Relaxed structures: Pm-3m BaSnO3(100) on Fm-3m SrO(100)

4 cells of BaSnO3(100) on 5 of SrO(100), with [001] along [01-3]; the film is strained by −1.3% and −1.3% in the plane and +1.0% along its normal. The learned potential PET-MAD placed the film on the substrate, for up to three pairs of terminations. DFT then relaxed up to 6 Å on each side of the interface, with the rest of the substrate held and the rest of the film rigid, and the same atoms of each slab alone.

The interface (20 Ba, 95 O, 20 Sn and 35 Sr atoms), relaxed in r2SCAN+rVV10:
170
Lattice="3.6408 7.2816 0 -7.2816 3.6408 0 0 0 50.4" pbc="T T F"
Sr 0 0 6.916
Sr -3.641 3.641 6.916
Sr 0 3.641 6.916
Sr -3.641 7.282 6.916
Sr 0 7.282 6.916
O -1.821 1.816 6.987
O -5.462 5.457 6.987
O -1.822 5.457 6.987
O 1.819 5.457 6.987
O -1.822 9.098 6.987
O -0.001 0.001 9.467
Sr -1.82 1.822 9.466
O -3.642 3.642 9.467
O -0.001 3.642 9.467
Sr -5.461 5.463 9.466
Sr -1.82 5.463 9.466
Sr 1.821 5.463 9.466
O -3.642 7.283 9.467
O -0.001 7.283 9.467
Sr -1.82 9.104 9.466
Sr 0 0 12.048
O -1.82 1.82 12.048
Sr -3.641 3.641 12.048
Sr 0 3.641 12.048
O -5.461 5.461 12.048
O -1.82 5.461 12.048
O 1.82 5.461 12.048
Sr -3.641 7.282 12.048
Sr 0 7.282 12.048
O -1.82 9.102 12.048
O 0 0 14.622
Sr -1.82 1.82 14.622
O -3.641 3.641 14.622
O 0 3.641 14.622
Sr -5.461 5.461 14.622
Sr -1.82 5.461 14.622
Sr 1.82 5.461 14.622
O -3.641 7.282 14.622
O 0 7.282 14.622
Sr -1.82 9.102 14.622
Sr 0 0 17.197
O -1.82 1.82 17.197
Sr -3.641 3.641 17.197
Sr 0 3.641 17.197
O -5.461 5.461 17.197
O -1.82 5.461 17.197
O 1.82 5.461 17.197
Sr -3.641 7.282 17.197
Sr 0 7.282 17.197
O -1.82 9.102 17.197
Sr -1.82 9.104 19.642
O 0.002 3.64 19.676
Sr -1.804 1.916 19.799
O -3.645 3.732 19.752
Sr -1.723 5.446 19.794
Sr 1.807 5.364 19.799
Sr -5.556 5.476 19.8
O -3.632 7.191 19.752
O 0.091 7.288 19.752
O 3.551 7.276 19.754
O -1.816 9.103 21.957
Sr -3.998 3.779 22.287
Sr -3.269 7.144 22.285
Sr 0.14 7.646 22.285
Sr -3.78 10.56 22.291
O -2.173 2.347 22.614
O 2.186 4.927 22.618
O -5.985 5.099 22.619
O -1.284 5.817 22.619
Sr 0.006 3.638 23.09
O -4.424 3.631 24.706
O -2.843 7.283 24.704
O -0.014 8.077 24.703
O -3.611 10.117 24.705
Sn -2.633 2.565 24.81
Sn -6.203 4.637 24.811
Sn -1.064 6.276 24.809
Sn -4.634 8.347 24.811
O -0.764 1.83 24.943
O -1.781 4.4 24.946
O 0.778 5.441 24.947
O -5.485 6.512 24.948
Ba -1.813 9.098 26.803
O -2.773 2.618 26.871
Ba 0.007 3.636 26.935
O -6.257 4.496 26.872
Ba -3.634 5.457 26.873
O -1.011 6.417 26.871
Ba 1.828 7.277 26.873
O -4.492 8.294 26.871
O -0.891 1.81 28.936
Sn -2.727 2.707 28.95
Sn -6.345 4.542 28.95
O -1.823 4.538 28.936
O 0.907 5.461 28.936
O -5.443 6.375 28.936
Sn -0.921 6.37 28.949
Sn -4.539 8.206 28.95
O -4.532 3.63 28.968
O -2.734 7.282 28.969
O 0.009 8.172 28.968
O -3.633 10.022 28.969
O -2.723 2.726 31.024
Ba 0.008 3.636 31.024
O -6.364 4.546 31.024
Ba -3.633 5.457 31.024
O -0.902 6.367 31.024
Ba 1.828 7.277 31.024
O -4.543 8.187 31.024
Ba -1.813 9.097 31.024
O -0.902 1.816 33.106
Sn -2.723 2.726 33.106
O -4.543 3.636 33.106
Sn -6.364 4.546 33.106
O -1.812 4.546 33.106
O 0.918 5.457 33.106
O -5.453 6.367 33.106
Sn -0.902 6.367 33.106
O -2.723 7.277 33.106
Sn -4.543 8.187 33.106
O 0.008 8.187 33.106
O -3.633 10.007 33.106
O -2.723 2.726 35.188
Ba 0.008 3.636 35.188
O -6.364 4.546 35.188
Ba -3.633 5.457 35.188
O -0.902 6.367 35.188
Ba 1.828 7.277 35.188
O -4.543 8.187 35.188
Ba -1.813 9.097 35.188
O -0.902 1.816 37.27
Sn -2.723 2.726 37.27
O -4.543 3.636 37.27
Sn -6.364 4.546 37.27
O -1.812 4.546 37.27
O 0.918 5.457 37.27
O -5.453 6.367 37.27
Sn -0.902 6.367 37.27
O -2.723 7.277 37.27
Sn -4.543 8.187 37.27
O 0.008 8.187 37.27
O -3.633 10.007 37.27
O -2.723 2.727 39.348
Ba 0.006 3.636 39.322
O -6.364 4.547 39.348
Ba -3.635 5.457 39.322
O -0.903 6.368 39.348
Ba 1.827 7.277 39.322
O -4.544 8.188 39.348
Ba -1.814 9.097 39.322
O -0.903 1.814 41.415
Sn -2.722 2.726 41.435
O -4.544 3.634 41.415
Sn -6.363 4.546 41.435
O -1.812 4.546 41.415
O 0.917 5.455 41.415
O -5.453 6.366 41.415
Sn -0.902 6.367 41.435
O -2.724 7.275 41.415
Sn -4.543 8.187 41.435
O 0.008 8.187 41.415
O -3.632 10.007 41.415
Ba 0.008 3.639 43.384
Ba -3.633 5.459 43.384
Ba 1.828 7.279 43.384
Ba -1.812 9.1 43.384
O -2.723 2.724 43.489
O -6.364 4.545 43.489
O -0.903 6.365 43.489
O -4.543 8.185 43.489

The strained slab of Pm-3m BaSnO3(100) alone (20 Ba, 60 O and 20 Sn atoms), relaxed in r2SCAN+rVV10:
100
Lattice="3.6408 7.2816 0 -7.2816 3.6408 0 0 0 32" pbc="T T F"
O -0.897 1.82 6.667
Sn -2.72 2.726 6.697
O -4.542 3.631 6.667
Sn -6.361 4.546 6.697
O -1.814 4.548 6.668
O 0.919 5.452 6.667
O -5.446 6.364 6.667
Sn -0.899 6.367 6.697
O -2.718 7.281 6.667
Sn -4.54 8.187 6.697
O 0.015 8.185 6.667
O -3.634 10.009 6.668
O -2.72 2.726 8.729
Ba 0.01 3.636 8.687
O -6.361 4.546 8.73
Ba -3.63 5.457 8.686
O -0.9 6.367 8.73
Ba 1.831 7.277 8.686
O -4.54 8.187 8.729
Ba -1.81 9.098 8.686
O -0.901 1.813 10.8
Sn -2.72 2.726 10.809
O -4.539 3.639 10.8
Sn -6.361 4.546 10.809
O -1.807 4.545 10.8
O 0.922 5.459 10.8
O -5.453 6.368 10.8
Sn -0.9 6.367 10.809
O -2.722 7.274 10.801
Sn -4.54 8.187 10.809
O 0.008 8.188 10.801
O -3.627 10.006 10.801
O -2.72 2.726 12.88
Ba 0.01 3.637 12.88
O -6.361 4.547 12.88
Ba -3.631 5.457 12.88
O -0.9 6.367 12.88
Ba 1.831 7.277 12.88
O -4.541 8.187 12.88
Ba -1.81 9.098 12.88
O -0.9 1.816 14.962
Sn -2.72 2.726 14.962
O -4.541 3.636 14.962
Sn -6.361 4.547 14.962
O -1.81 4.547 14.962
O 0.92 5.457 14.962
O -5.451 6.367 14.962
Sn -0.9 6.367 14.962
O -2.72 7.277 14.962
Sn -4.541 8.187 14.962
O 0.01 8.187 14.962
O -3.631 10.008 14.962
O -2.72 2.726 17.044
Ba 0.01 3.637 17.044
O -6.361 4.547 17.044
Ba -3.631 5.457 17.044
O -0.9 6.367 17.044
Ba 1.831 7.277 17.044
O -4.541 8.187 17.044
Ba -1.81 9.098 17.044
O -0.9 1.816 19.126
Sn -2.72 2.726 19.126
O -4.541 3.636 19.126
Sn -6.361 4.547 19.126
O -1.81 4.547 19.126
O 0.92 5.457 19.126
O -5.451 6.367 19.126
Sn -0.9 6.367 19.126
O -2.72 7.277 19.126
Sn -4.541 8.187 19.126
O 0.01 8.187 19.126
O -3.631 10.008 19.126
O -2.721 2.727 21.203
Ba 0.009 3.637 21.178
O -6.362 4.548 21.203
Ba -3.632 5.457 21.178
O -0.9 6.368 21.203
Ba 1.829 7.277 21.178
O -4.541 8.188 21.203
Ba -1.812 9.098 21.178
O -0.901 1.814 23.271
Sn -2.72 2.727 23.291
O -4.542 3.635 23.271
Sn -6.361 4.547 23.291
O -1.81 4.546 23.27
O 0.92 5.455 23.271
O -5.45 6.367 23.27
Sn -0.9 6.367 23.291
O -2.721 7.276 23.271
Sn -4.54 8.188 23.291
O 0.011 8.187 23.27
O -3.63 10.007 23.27
Ba 0.01 3.639 25.24
Ba -3.63 5.46 25.24
Ba 1.831 7.28 25.24
Ba -1.81 9.1 25.24
O -2.721 2.725 25.345
O -6.362 4.545 25.345
O -0.9 6.366 25.345
O -4.541 8.186 25.345

The interface (20 Ba, 95 O, 20 Sn and 35 Sr atoms), relaxed in r2SCAN+rVV10:
170
Lattice="3.6408 7.2816 0 -7.2816 3.6408 0 0 0 50.4" pbc="T T F"
Sr 0 0 6.746
Sr -3.641 3.641 6.746
Sr 0 3.641 6.746
Sr -3.641 7.282 6.746
Sr 0 7.282 6.746
O -1.821 1.816 6.817
O -5.462 5.457 6.817
O -1.822 5.457 6.817
O 1.819 5.457 6.817
O -1.822 9.098 6.817
O -0.001 0.001 9.297
Sr -1.82 1.822 9.296
O -3.642 3.642 9.297
O -0.001 3.642 9.297
Sr -5.461 5.463 9.296
Sr -1.82 5.463 9.296
Sr 1.821 5.463 9.296
O -3.642 7.283 9.297
O -0.001 7.283 9.297
Sr -1.82 9.104 9.296
Sr 0 0 11.877
O -1.82 1.82 11.877
Sr -3.641 3.641 11.877
Sr 0 3.641 11.877
O -5.461 5.461 11.877
O -1.82 5.461 11.877
O 1.82 5.461 11.877
Sr -3.641 7.282 11.877
Sr 0 7.282 11.877
O -1.82 9.102 11.877
O 0 0 14.452
Sr -1.82 1.82 14.452
O -3.641 3.641 14.452
O 0 3.641 14.452
Sr -5.461 5.461 14.452
Sr -1.82 5.461 14.452
Sr 1.82 5.461 14.452
O -3.641 7.282 14.452
O 0 7.282 14.452
Sr -1.82 9.102 14.452
Sr 0 0 17.026
O -1.82 1.82 17.026
Sr -3.641 3.641 17.026
Sr 0 3.641 17.026
O -5.461 5.461 17.026
O -1.82 5.461 17.026
O 1.82 5.461 17.026
Sr -3.641 7.282 17.026
Sr 0 7.282 17.026
O -1.82 9.102 17.026
O -0.007 0.041 19.636
Sr -1.807 1.879 19.577
O -3.69 3.636 19.625
O 0.041 3.661 19.631
Sr -1.839 5.415 19.598
Sr 1.879 5.434 19.592
Sr -5.458 5.473 19.633
O -3.628 7.236 19.616
O 0.011 7.269 19.552
Sr -1.867 9.102 19.587
Sr 0.036 7.266 21.905
O -1.912 1.88 22.031
O -1.742 5.401 22.096
O 1.924 5.527 22.094
O -1.824 8.972 22.052
Sr -0.122 0.136 22.178
Sr -3.786 3.506 22.199
Sr 0.102 3.779 22.238
O -5.485 5.466 22.271
Sr -3.498 7.159 22.269
O -1.014 0.956 24.985
O -4.652 2.932 24.975
O 0.655 4.569 24.972
O -3.01 6.571 24.963
Ba -1.984 3.778 25.111
Ba -5.636 5.543 25.074
Ba -3.916 9.212 25.102
Ba -0.236 7.449 25.152
Sn -1.091 1.012 27.033
O -2.922 1.915 27.04
Sn -4.73 2.868 27.032
Sn 0.692 4.654 27.034
O -1.116 5.609 27.018
Sn -2.945 6.514 27.032
O 1.599 6.48 27.029
O -2.002 8.323 27.028
O -0.232 2.85 27.108
O -6.558 3.736 27.106
O -3.804 4.68 27.096
O -4.755 7.426 27.099
O -1.118 1.011 29.126
O -4.73 2.841 29.126
Ba -2.018 3.76 29.147
O 0.696 4.684 29.126
Ba -5.659 5.581 29.145
O -2.914 6.508 29.124
Ba -0.195 7.402 29.145
Ba -3.836 9.224 29.145
Sn -1.106 1.03 31.201
O -2.927 1.941 31.201
Sn -4.747 2.851 31.201
O -0.196 2.851 31.201
O -6.567 3.761 31.201
O -3.837 4.671 31.201
Sn 0.714 4.671 31.201
O -1.106 5.581 31.201
Sn -2.927 6.492 31.201
O 1.624 6.492 31.201
O -4.747 7.402 31.201
O -2.016 8.312 31.201
O -1.106 1.03 33.284
O -4.747 2.851 33.284
Ba -2.016 3.761 33.284
O 0.714 4.671 33.284
Ba -5.657 5.581 33.284
O -2.927 6.492 33.284
Ba -0.196 7.402 33.284
Ba -3.837 9.222 33.284
Sn -1.106 1.03 35.366
O -2.927 1.941 35.366
Sn -4.747 2.851 35.366
O -0.196 2.851 35.366
O -6.567 3.761 35.366
O -3.837 4.671 35.366
Sn 0.714 4.671 35.366
O -1.106 5.581 35.366
Sn -2.927 6.492 35.366
O 1.624 6.492 35.366
O -4.747 7.402 35.366
O -2.016 8.312 35.366
O -1.106 1.03 37.448
O -4.747 2.851 37.448
Ba -2.016 3.761 37.448
O 0.714 4.671 37.448
Ba -5.657 5.581 37.448
O -2.927 6.492 37.448
Ba -0.196 7.402 37.448
Ba -3.837 9.222 37.448
Sn -1.105 1.029 39.519
O -2.926 1.939 39.524
Sn -4.746 2.85 39.519
O -0.193 2.849 39.524
O -6.567 3.759 39.524
O -3.834 4.67 39.524
Sn 0.715 4.67 39.519
O -1.106 5.58 39.524
Sn -2.926 6.491 39.519
O 1.627 6.49 39.524
O -4.746 7.4 39.524
O -2.014 8.31 39.524
O -1.106 1.03 41.597
O -4.747 2.85 41.597
Ba -2.017 3.761 41.648
O 0.715 4.67 41.597
Ba -5.658 5.581 41.648
O -2.926 6.491 41.597
Ba -0.197 7.402 41.648
Ba -3.837 9.222 41.648
Sn -1.106 1.031 43.638
Sn -4.747 2.851 43.638
Sn 0.715 4.672 43.638
Sn -2.926 6.492 43.638
O -2.927 1.938 43.67
O -0.192 2.848 43.669
O -6.568 3.758 43.67
O -3.832 4.669 43.669
O -1.107 5.579 43.67
O 1.629 6.489 43.669
O -4.747 7.399 43.67
O -2.012 8.31 43.669

The strained slab of Pm-3m BaSnO3(100) alone (20 Ba, 60 O and 20 Sn atoms), relaxed in r2SCAN+rVV10:
100
Lattice="3.6408 7.2816 0 -7.2816 3.6408 0 0 0 32" pbc="T T F"
O -1.097 1.025 6.657
O -4.738 2.845 6.657
O 0.724 4.666 6.657
O -2.917 6.486 6.657
Ba -2.008 3.757 6.767
Ba -5.649 5.577 6.767
Ba -0.187 7.398 6.767
Ba -3.828 9.218 6.767
Sn -1.097 1.026 8.706
O -2.918 1.935 8.733
Sn -4.738 2.846 8.706
O -0.187 2.846 8.734
O -6.558 3.756 8.733
O -3.827 4.666 8.734
Sn 0.723 4.666 8.706
O -1.097 5.576 8.733
Sn -2.918 6.487 8.706
O 1.634 6.487 8.734
O -4.738 7.397 8.733
O -2.007 8.307 8.734
O -1.097 1.025 10.8
O -4.738 2.846 10.8
Ba -2.007 3.756 10.817
O 0.723 4.666 10.8
Ba -5.648 5.577 10.817
O -2.917 6.487 10.8
Ba -0.187 7.397 10.817
Ba -3.828 9.217 10.817
Sn -1.097 1.026 12.875
O -2.917 1.936 12.875
Sn -4.738 2.846 12.875
O -0.187 2.846 12.875
O -6.558 3.756 12.875
O -3.828 4.666 12.875
Sn 0.723 4.666 12.875
O -1.097 5.577 12.875
Sn -2.917 6.487 12.875
O 1.634 6.487 12.875
O -4.738 7.397 12.875
O -2.007 8.307 12.875
O -1.097 1.026 14.957
O -4.738 2.846 14.957
Ba -2.007 3.756 14.957
O 0.723 4.666 14.957
Ba -5.648 5.577 14.957
O -2.917 6.487 14.957
Ba -0.187 7.397 14.957
Ba -3.828 9.217 14.957
Sn -1.097 1.026 17.04
O -2.917 1.936 17.04
Sn -4.738 2.846 17.04
O -0.187 2.846 17.04
O -6.558 3.756 17.04
O -3.828 4.666 17.04
Sn 0.723 4.666 17.04
O -1.097 5.577 17.04
Sn -2.917 6.487 17.04
O 1.634 6.487 17.04
O -4.738 7.397 17.04
O -2.007 8.307 17.04
O -1.097 1.026 19.122
O -4.738 2.846 19.122
Ba -2.007 3.756 19.122
O 0.723 4.666 19.122
Ba -5.648 5.577 19.122
O -2.917 6.487 19.122
Ba -0.187 7.397 19.122
Ba -3.828 9.217 19.122
Sn -1.096 1.025 21.193
O -2.917 1.934 21.198
Sn -4.737 2.845 21.193
O -0.184 2.844 21.197
O -6.558 3.754 21.198
O -3.825 4.665 21.197
Sn 0.724 4.665 21.193
O -1.096 5.575 21.198
Sn -2.916 6.486 21.193
O 1.636 6.485 21.197
O -4.737 7.395 21.198
O -2.004 8.306 21.197
O -1.097 1.025 23.271
O -4.737 2.845 23.271
Ba -2.008 3.756 23.322
O 0.724 4.666 23.271
Ba -5.649 5.576 23.322
O -2.917 6.486 23.271
Ba -0.187 7.397 23.322
Ba -3.828 9.217 23.322
Sn -1.097 1.026 25.312
O -2.918 1.933 25.344
Sn -4.737 2.847 25.312
O -0.182 2.844 25.343
O -6.559 3.753 25.344
O -3.823 4.664 25.343
Sn 0.724 4.667 25.312
O -1.097 5.574 25.344
Sn -2.917 6.487 25.312
O 1.638 6.484 25.343
O -4.738 7.394 25.344
O -2.003 8.305 25.343
